Relaxed surfaces of WMoSe2S2 (Pmma)

Miller indices refer to the conventional cell with roughly a = 12.2 Å, b = 3.2 Å, c = 5.5 Å. A slab's termination, or an adsorbate's site, needn't be the most stable one. Unless it was free, the lattice is the bulk crystal's, which may come from another functional.

A (100) slab (2 Mo, 4 S, 4 Se and 2 W atoms), relaxed in r2SCAN+rVV10:
12
Lattice="3.2345 0 0 0 5.6014 0 0 0 24.5192" pbc="T T F"
Se 0 1.831 7.367
S 1.617 4.621 7.504
Mo 1.617 0.868 9.044
W 0 3.72 9.047
S 1.617 4.624 10.59
Se 0 1.828 10.724
Se 0 3.774 13.795
S 1.617 0.978 13.929
W 0 1.882 15.472
Mo 1.617 4.733 15.475
S 1.617 0.981 17.015
Se 0 3.77 17.153
